Relaxed point defects in GeSn2O6 (Pbcn)

Each is one defect in a periodic cell, named by the atoms that it adds and removes. Nearby atoms may have rearranged, and its site needn't be the most stable one. Unless it was free, the lattice is the bulk crystal's, which may come from another functional.

O in place of one Sn atom (Ge16O97Sn31, charge -4), loosely relaxed in r2SCAN:
144
Lattice="0 -11.1763 0 0 -5.5882 10.1327 -13.8568 0 0" pbc="T T T"
O -10.287 -0.553 0.123
O -10.464 -8.929 0.224
O -5.918 -8.924 0.336
O -10.329 -6.168 0.337
O -10.48 -3.305 0.295
O -5.918 -3.342 0.34
O -1.028 -0.508 0.332
O -0.994 -6.128 0.37
O -1.215 -9.068 0.548
O -5.767 -6.267 0.545
O -5.756 -0.691 0.532
O -1.153 -3.473 0.562
Sn -9.216 -10.205 1.163
Sn -9.214 -4.63 1.174
Ge -6.928 -1.954 1.248
Sn -11.517 -1.685 1.244
Ge -13.828 -10.287 1.296
Sn -11.632 -7.57 1.349
Ge -6.939 -7.537 1.258
Ge -13.818 -4.733 1.271
Sn -4.693 -10.197 1.36
Sn -2.24 -7.407 1.352
Sn -4.679 -4.598 1.362
Sn -2.2 -1.794 1.374
O -8.04 -11.885 1.964
O -12.776 -9.066 1.968
O -8.031 -6.244 1.986
O -12.68 -3.466 1.971
O -12.984 -11.807 2.129
O -7.868 -8.989 2.131
O -7.899 -3.381 2.132
O -3.581 -11.738 2.23
O -12.862 -6.123 2.186
O -3.573 -6.139 2.227
O -3.351 -3.339 2.236
O -3.381 -8.93 2.251
O -10.422 -10.99 2.501
O -10.262 -7.867 2.709
O -10.292 -5.032 2.841
O -10.437 -2.359 2.835
O -1.039 -10.616 2.892
O -5.919 -7.826 2.88
O -1.001 -5.001 2.894
O -5.916 -2.246 2.877
O -5.768 -10.488 3.079
O -1.228 -7.641 3.093
O -5.758 -4.886 3.08
O -1.183 -2.073 3.12
Sn -9.235 -12.098 3.662
Sn -9.193 -6.587 3.681
Sn -11.64 -3.787 3.692
Ge -13.83 -11.954 3.83
Ge -6.941 -9.223 3.78
Ge -0.008 -6.415 3.805
Ge -6.947 -3.622 3.778
Sn -4.69 -12.147 3.893
Sn -2.223 -9.34 3.899
Sn -4.679 -6.56 3.883
Sn -2.235 -3.742 3.9
O -10.83 -9.531 4.325
O -12.715 -13.319 4.49
O -8.102 -10.481 4.498
O -12.782 -7.621 4.505
O -8.089 -4.891 4.499
O -7.93 -13.384 4.671
O -7.88 -7.802 4.681
O -12.906 -4.979 4.722
O -3.404 -13.426 4.793
O -12.88 -10.738 4.818
O -3.587 -10.602 4.763
O -3.38 -7.826 4.791
O -3.579 -5.015 4.76
O -10.287 -6.158 5.35
O -10.188 -11.833 5.435
O -5.937 -8.958 5.422
O -1.054 -6.097 5.438
O -10.548 -3.367 5.361
O -5.949 -3.355 5.416
O -1.09 -11.748 5.455
O -10.353 -8.876 5.482
O -5.785 -11.863 5.612
O -1.191 -9.072 5.638
O -5.757 -6.282 5.603
O -1.188 -3.475 5.638
Sn -11.703 -7.447 6.128
Sn -11.663 -12.966 6.196
Sn -9.202 -4.606 6.191
Ge -6.953 -13.136 6.319
Ge -13.844 -10.363 6.307
Sn -9.135 -10.276 6.273
Ge -6.92 -7.549 6.311
Ge -0.017 -4.741 6.346
Sn -4.679 -10.198 6.429
Sn -2.229 -7.411 6.434
Sn -4.692 -4.612 6.418
Sn -2.262 -13.003 6.451
O -8.064 -6.269 7.01
O -12.733 -14.641 7.06
O -8.062 -11.875 7.12
O -12.718 -9.079 7.065
O -7.929 -14.541 7.211
O -7.912 -8.944 7.237
O -12.876 -6.143 7.234
O -3.379 -14.532 7.321
O -12.881 -11.764 7.281
O -3.598 -11.738 7.313
O -3.365 -8.933 7.329
O -3.57 -6.147 7.299
O -10.518 -13.4 7.847
O -10.53 -7.798 7.822
O -5.934 -13.423 7.941
O -10.3 -10.6 7.928
O -5.919 -7.823 7.94
O -10.282 -4.99 7.851
O -1.004 -10.625 7.964
O -1.016 -5.025 7.96
O -5.775 -10.478 8.144
O -5.775 -4.901 8.131
O -1.178 -13.274 8.177
O -1.149 -7.681 8.16
Sn -9.172 -6.564 8.683
Sn -11.623 -14.912 8.76
Sn -9.248 -12.162 8.817
Sn -11.621 -9.28 8.782
Ge -6.942 -14.812 8.854
Ge -13.831 -12.02 8.895
Ge -6.942 -9.221 8.864
Ge -13.837 -6.411 8.885
Sn -2.246 -14.943 8.968
Sn -4.708 -12.148 8.963
Sn -2.217 -9.353 8.972
Sn -4.677 -6.566 8.956
O -8.084 -16.069 9.569
O -12.672 -13.255 9.619
O -8.103 -10.479 9.589
O -12.676 -7.646 9.638
O -12.875 -16.179 9.745
O -7.905 -7.804 9.729
O -3.592 -16.192 9.827
O -7.911 -13.391 9.753
O -3.377 -13.398 9.838
O -12.879 -10.565 9.757
O -3.576 -10.603 9.833
O -3.339 -7.811 9.848
